Relaxed structures from a DFT study of Al(acac)(CH3) adsorbed on Al-terminated RuAl(100)

They can include metastable forms and reference structures, such as a clean host or a free molecule. Learned potentials proposed many of the starting structures, and made any amorphous part.

A slab (Al49C6H10O2Ru36), relaxed in rev-vdW-DF2 with the first 48 atoms held:
103
Lattice="10.7907 0 0 -4.1503 9.9606 0 0 0 27.5" pbc="T T F"
Al 0 0 6
Al 4.15 0.83 6
Al 8.3 1.66 6
Al 1.66 2.49 6
Al 5.81 3.32 6
Al -0.83 4.15 6
Al 3.32 4.98 6
Al 7.471 5.81 6
Al 0.83 6.64 6
Al 4.98 7.471 6
Al -1.66 8.3 6
Al 2.49 9.131 6
Ru 2.075 0.415 7.496
Ru 6.225 1.245 7.496
Ru -0.415 2.075 7.496
Ru 3.735 2.905 7.496
Ru 7.886 3.735 7.496
Ru 1.245 4.565 7.496
Ru 5.395 5.395 7.496
Ru -1.245 6.225 7.496
Ru 2.905 7.056 7.496
Ru 7.055 7.886 7.496
Ru 0.415 8.716 7.496
Ru 4.565 9.546 7.496
Al 0 0 8.993
Al 4.15 0.83 8.993
Al 8.3 1.66 8.993
Al 1.66 2.49 8.993
Al 5.81 3.32 8.993
Al -0.83 4.15 8.993
Al 3.32 4.98 8.993
Al 7.471 5.81 8.993
Al 0.83 6.64 8.993
Al 4.98 7.471 8.993
Al -1.66 8.3 8.993
Al 2.49 9.131 8.993
Ru 2.075 0.415 10.489
Ru 6.225 1.245 10.489
Ru -0.415 2.075 10.489
Ru 3.735 2.905 10.489
Ru 7.886 3.735 10.489
Ru 1.245 4.565 10.489
Ru 5.395 5.395 10.489
Ru -1.245 6.225 10.489
Ru 2.905 7.056 10.489
Ru 7.055 7.886 10.489
Ru 0.415 8.716 10.489
Ru 4.565 9.546 10.489
Al 10.778 0.002 11.978
Al 4.142 0.836 11.952
Al 8.319 1.656 11.978
Al 1.645 2.491 11.972
Al 5.785 3.353 11.996
Al -0.818 4.138 11.963
Al 3.351 4.986 11.999
Al 7.431 5.825 11.998
Al 0.847 6.634 11.954
Al 4.986 7.458 12.009
Al -1.669 8.301 11.956
Al 2.513 9.108 11.956
Ru 6.243 1.213 13.45
Ru 7.878 3.751 13.437
Ru 2.071 0.417 13.498
Ru 3.731 2.903 13.522
Ru 1.233 4.561 13.517
Ru -1.221 6.228 13.488
Ru 2.92 7.046 13.527
Ru 7.056 7.882 13.531
Ru 0.422 8.71 13.486
Ru -0.448 2.075 13.575
Ru 4.557 9.593 13.57
Ru 5.421 5.377 13.953
Al 4.163 0.817 14.747
Al 0.012 0 14.81
Al 1.651 2.481 14.79
Al 5.85 3.117 14.837
Al -0.871 4.149 14.8
Al 3.219 4.948 14.843
Al 0.836 6.648 14.777
Al 4.968 7.579 14.843
Al -1.649 8.312 14.759
Al 2.475 9.133 14.782
Al 7.649 5.845 14.888
Al 8.236 1.762 14.996
Al 5.77 5.031 16.634
O 6.217 3.215 16.653
O 7.553 5.599 16.779
C 7.519 2.535 16.927
C 8.523 3.479 17.433
C 8.567 4.839 17.375
H -0.785 6.441 17.358
H 6.519 0.687 17.46
C 7.222 1.409 17.908
H 9.366 3.009 17.952
C -1.199 5.69 18.055
H 8.146 0.867 18.164
H 3.704 5.159 18.202
C 4.716 5.598 18.194
H 4.594 6.692 18.237
H -0.374 5.084 18.453
H 6.766 1.789 18.84
H -1.663 6.248 18.886
H 5.215 5.281 19.125

A slab (Al49C6H10O2Ru36), relaxed in rev-vdW-DF2 with the first 48 atoms held:
103
Lattice="10.7907 0 0 -4.1503 9.9606 0 0 0 27.5" pbc="T T F"
Al 0 0 6
Al 4.15 0.83 6
Al 8.3 1.66 6
Al 1.66 2.49 6
Al 5.81 3.32 6
Al -0.83 4.15 6
Al 3.32 4.98 6
Al 7.471 5.81 6
Al 0.83 6.64 6
Al 4.98 7.471 6
Al -1.66 8.3 6
Al 2.49 9.131 6
Ru 2.075 0.415 7.496
Ru 6.225 1.245 7.496
Ru -0.415 2.075 7.496
Ru 3.735 2.905 7.496
Ru 7.886 3.735 7.496
Ru 1.245 4.565 7.496
Ru 5.395 5.395 7.496
Ru -1.245 6.225 7.496
Ru 2.905 7.056 7.496
Ru 7.055 7.886 7.496
Ru 0.415 8.716 7.496
Ru 4.565 9.546 7.496
Al 0 0 8.993
Al 4.15 0.83 8.993
Al 8.3 1.66 8.993
Al 1.66 2.49 8.993
Al 5.81 3.32 8.993
Al -0.83 4.15 8.993
Al 3.32 4.98 8.993
Al 7.471 5.81 8.993
Al 0.83 6.64 8.993
Al 4.98 7.471 8.993
Al -1.66 8.3 8.993
Al 2.49 9.131 8.993
Ru 2.075 0.415 10.489
Ru 6.225 1.245 10.489
Ru -0.415 2.075 10.489
Ru 3.735 2.905 10.489
Ru 7.886 3.735 10.489
Ru 1.245 4.565 10.489
Ru 5.395 5.395 10.489
Ru -1.245 6.225 10.489
Ru 2.905 7.056 10.489
Ru 7.055 7.886 10.489
Ru 0.415 8.716 10.489
Ru 4.565 9.546 10.489
Al 4.151 0.856 11.978
Al 8.283 1.653 11.981
Al 1.659 2.508 11.975
Al 5.81 3.301 11.981
Al -0.826 4.164 11.979
Al 3.32 4.964 11.972
Al 7.481 5.819 11.979
Al 0.826 6.621 11.986
Al 4.998 7.476 11.975
Al -1.676 8.29 11.986
Al 2.513 9.141 11.978
Al 6.626 9.954 11.972
Ru 0.423 8.727 13.432
Ru 2.076 0.411 13.485
Ru -0.426 2.082 13.521
Ru 3.736 2.889 13.547
Ru 7.885 3.734 13.52
Ru 5.406 5.388 13.521
Ru 2.902 7.055 13.485
Ru 4.55 9.54 13.547
Ru 6.192 1.194 13.592
Ru 1.241 4.593 13.553
Ru -1.221 6.261 13.559
Ru 7.082 7.892 13.554
Al 0.008 0.003 14.78
Al 8.281 1.651 14.799
Al 1.655 2.486 14.776
Al 5.809 3.298 14.799
Al -0.831 4.177 14.8
Al 3.32 4.989 14.78
Al 7.495 5.82 14.8
Al 4.978 7.464 14.776
Al 4.088 0.792 14.946
Al 2.48 9.058 14.945
Al 0.839 6.714 14.981
Al -1.596 8.337 14.981
O 3.878 0.315 16.713
O 2.12 8.68 16.713
C 1.146 7.436 16.907
C -1.046 8.899 16.907
H 1.292 0.066 17.335
H 2.883 6.197 17.334
C -0.017 8.066 17.666
C 1.921 6.483 17.794
C -2.223 9.249 17.795
Al 1.091 9.728 17.826
H 1.335 5.564 17.96
H -2.846 8.355 17.963
H 6.581 1.907 18.218
H -0.463 7.398 18.413
H 2.147 6.93 18.781
H -1.896 9.631 18.781
C 6.153 1.137 18.885
H 6.983 0.723 19.479
H 5.471 1.653 19.578

A slab (Al49C6H10O2Ru36), relaxed in rev-vdW-DF2 with the first 48 atoms held:
103
Lattice="10.7907 0 0 -4.1503 9.9606 0 0 0 27.5" pbc="T T F"
Al 0 0 6
Al 4.15 0.83 6
Al 8.3 1.66 6
Al 1.66 2.49 6
Al 5.81 3.32 6
Al -0.83 4.15 6
Al 3.32 4.98 6
Al 7.471 5.81 6
Al 0.83 6.64 6
Al 4.98 7.471 6
Al -1.66 8.3 6
Al 2.49 9.131 6
Ru 2.075 0.415 7.496
Ru 6.225 1.245 7.496
Ru -0.415 2.075 7.496
Ru 3.735 2.905 7.496
Ru 7.886 3.735 7.496
Ru 1.245 4.565 7.496
Ru 5.395 5.395 7.496
Ru -1.245 6.225 7.496
Ru 2.905 7.056 7.496
Ru 7.055 7.886 7.496
Ru 0.415 8.716 7.496
Ru 4.565 9.546 7.496
Al 0 0 8.993
Al 4.15 0.83 8.993
Al 8.3 1.66 8.993
Al 1.66 2.49 8.993
Al 5.81 3.32 8.993
Al -0.83 4.15 8.993
Al 3.32 4.98 8.993
Al 7.471 5.81 8.993
Al 0.83 6.64 8.993
Al 4.98 7.471 8.993
Al -1.66 8.3 8.993
Al 2.49 9.131 8.993
Ru 2.075 0.415 10.489
Ru 6.225 1.245 10.489
Ru -0.415 2.075 10.489
Ru 3.735 2.905 10.489
Ru 7.886 3.735 10.489
Ru 1.245 4.565 10.489
Ru 5.395 5.395 10.489
Ru -1.245 6.225 10.489
Ru 2.905 7.056 10.489
Ru 7.055 7.886 10.489
Ru 0.415 8.716 10.489
Ru 4.565 9.546 10.489
Al 4.151 0.856 11.978
Al 8.283 1.653 11.981
Al 1.659 2.509 11.975
Al 5.81 3.302 11.981
Al -0.826 4.164 11.979
Al 3.32 4.964 11.972
Al 7.481 5.819 11.979
Al 0.827 6.621 11.986
Al 4.998 7.476 11.975
Al -1.676 8.29 11.986
Al 2.513 9.141 11.978
Al 6.626 9.954 11.972
Ru 0.423 8.727 13.432
Ru 2.076 0.412 13.485
Ru -0.426 2.082 13.521
Ru 3.736 2.889 13.546
Ru 7.885 3.734 13.52
Ru 5.406 5.388 13.521
Ru 2.901 7.055 13.485
Ru 4.55 9.54 13.546
Ru 6.192 1.195 13.591
Ru 1.241 4.593 13.554
Ru -1.221 6.262 13.559
Ru 7.082 7.893 13.554
Al 0.008 0.003 14.78
Al 8.281 1.651 14.798
Al 1.655 2.486 14.776
Al 5.81 3.298 14.799
Al -0.831 4.177 14.8
Al 3.32 4.989 14.78
Al 7.495 5.82 14.8
Al 4.978 7.464 14.776
Al 4.087 0.792 14.945
Al 2.48 9.058 14.945
Al 0.839 6.714 14.982
Al -1.596 8.337 14.982
O 3.877 0.316 16.712
O 2.12 8.681 16.713
C 1.147 7.438 16.908
C -1.046 8.9 16.907
H 1.292 0.067 17.335
H 2.884 6.199 17.336
C -0.017 8.068 17.667
C 1.922 6.486 17.796
C -2.223 9.25 17.795
Al 1.091 9.73 17.825
H 1.336 5.567 17.964
H -2.846 8.356 17.963
H 6.701 1.83 18.206
H -0.463 7.4 18.414
H 2.148 6.935 18.783
H -1.897 9.631 18.782
C 6.157 1.142 18.878
H 5.457 1.752 19.47
H 6.897 0.714 19.571

A slab (Al49C6H10O2Ru36), relaxed in rev-vdW-DF2 with the first 48 atoms held:
103
Lattice="10.7907 0 0 -4.1503 9.9606 0 0 0 27.5" pbc="T T F"
Al 0 0 6
Al 4.15 0.83 6
Al 8.3 1.66 6
Al 1.66 2.49 6
Al 5.81 3.32 6
Al -0.83 4.15 6
Al 3.32 4.98 6
Al 7.471 5.81 6
Al 0.83 6.64 6
Al 4.98 7.471 6
Al -1.66 8.3 6
Al 2.49 9.131 6
Ru 2.075 0.415 7.496
Ru 6.225 1.245 7.496
Ru -0.415 2.075 7.496
Ru 3.735 2.905 7.496
Ru 7.886 3.735 7.496
Ru 1.245 4.565 7.496
Ru 5.395 5.395 7.496
Ru -1.245 6.225 7.496
Ru 2.905 7.056 7.496
Ru 7.055 7.886 7.496
Ru 0.415 8.716 7.496
Ru 4.565 9.546 7.496
Al 0 0 8.993
Al 4.15 0.83 8.993
Al 8.3 1.66 8.993
Al 1.66 2.49 8.993
Al 5.81 3.32 8.993
Al -0.83 4.15 8.993
Al 3.32 4.98 8.993
Al 7.471 5.81 8.993
Al 0.83 6.64 8.993
Al 4.98 7.471 8.993
Al -1.66 8.3 8.993
Al 2.49 9.131 8.993
Ru 2.075 0.415 10.489
Ru 6.225 1.245 10.489
Ru -0.415 2.075 10.489
Ru 3.735 2.905 10.489
Ru 7.886 3.735 10.489
Ru 1.245 4.565 10.489
Ru 5.395 5.395 10.489
Ru -1.245 6.225 10.489
Ru 2.905 7.056 10.489
Ru 7.055 7.886 10.489
Ru 0.415 8.716 10.489
Ru 4.565 9.546 10.489
Al 4.18 0.848 11.993
Al 8.264 1.655 11.997
Al 1.661 2.499 11.955
Al 5.822 3.288 11.995
Al -0.837 4.167 11.973
Al 3.322 4.971 11.957
Al 7.479 5.817 11.976
Al 0.826 6.625 11.964
Al 4.999 7.48 11.969
Al -1.666 8.286 11.977
Al 2.502 9.163 11.996
Al 6.615 9.95 11.957
Ru 0.429 8.72 13.44
Ru 2.038 0.398 13.453
Ru -0.42 2.086 13.498
Ru 3.739 2.901 13.51
Ru 7.879 3.731 13.534
Ru 1.243 4.567 13.524
Ru 5.405 5.4 13.502
Ru 2.916 7.03 13.492
Ru 4.553 9.548 13.526
Ru -1.241 6.26 13.551
Ru 7.096 7.896 13.566
Ru 6.199 1.214 13.944
Al -0.003 0.007 14.782
Al 3.944 0.784 14.837
Al 8.392 1.672 14.841
Al 1.658 2.478 14.752
Al 5.781 3.416 14.838
Al -0.833 4.176 14.789
Al 3.32 4.968 14.778
Al 7.488 5.817 14.807
Al 0.831 6.672 14.798
Al 5.002 7.476 14.764
Al 2.521 8.95 14.892
Al -1.565 8.36 14.996
Al 5.854 0.872 16.635
O 4.04 0.422 16.654
O 2.277 9.053 16.783
C -0.788 9.079 16.927
H 3.118 6.598 17.365
C 1.519 8.039 17.382
C 0.159 8.078 17.437
H 1.511 0.115 17.456
C -1.915 9.376 17.906
H -0.309 7.236 17.958
C 2.372 7.018 18.064
C 6.405 1.936 18.193
H 7.497 2.081 18.238
H 5.946 2.938 18.199
H -2.455 8.452 18.166
H 1.766 6.197 18.47
H -1.536 9.836 18.837
H 2.935 7.487 18.888
H 6.097 1.431 19.125
